Crystal record: FrCuO2 (Cmcm)

The starting structure is a guess, made by putting other elements into another crystal's structure, with its cell estimated from like compounds, by learned potentials and a fit to DFT's volumes.

How was it computed?
r2SCAN: meta-GGA DFT (our DFT code), gave the structure
HSE06: hybrid DFT (VASP), at the r2SCAN geometry
PBEsol: plane-wave DFT (VASP), relaxed for itself

Computing times, on virtual CPUs of a shared AMD EPYC server
Method | k-points | One run
r2SCAN (our DFT code) | 5×5×5 | 48 s on 1 CPU
PBEsol (VASP) | 5×5×5 | not given
r2SCAN (our DFT code, second run) | 5×5×5 | 28 s on 1 CPU
mTASK (VASP) | 5×5×5 | not given
M06-SX (VASP) | 3×3×3 | not given
HSE06 (VASP) | 3×3×3 | not given
One run is the wall time to compute the 8-atom cell from scratch, at fixed geometry with those k-points, plus any analysis of its bands, orbitals and charges, which differs between methods.

Where are the atoms?
data_FrCuO2
_symmetry_space_group_name_H-M 'Cmcm'
_symmetry_Int_Tables_number 63
_cell_length_a 5.562
_cell_length_b 12.182
_cell_length_c 5.422
_cell_angle_alpha 90
_cell_angle_beta 90
_cell_angle_gamma 90
loop_
_atom_site_label
_atom_site_fract_x
_atom_site_fract_y
_atom_site_fract_z
O1 0 0.5996 0.0027
Cu1 0 0.4985 0.25
Fr1 0 0.1806 0.25

Fr has 6 O at 3.01 to 3.24 Å; Cu has 4 O at 1.82 Å.

What does the calculation predict?
Property | Method and value
Band gap (eV) | r2SCAN gives 1.34, HSE06 gives 2.93, PBEsol gives 0.87
Formation energy (eV/atom) | r2SCAN gives −1.102, PBEsol gives −1.009
Volume per atom (Å³) | r2SCAN gives 22.96, PBEsol gives 22.36
Mean static permittivity | r2SCAN gives 7.2
Bulk modulus (GPa) | PBEsol gives 33

In r2SCAN the gap is indirect; the valence edge is mainly O p and Cu d; the conduction edge is mainly O p and Cu d. The machine-learned potential PET-MAD-S 1.6 has no result, as it relaxes the crystal to another structure.

What is known of its stability?
At 0 K, r2SCAN finds no imaginary vibration at the zone centre.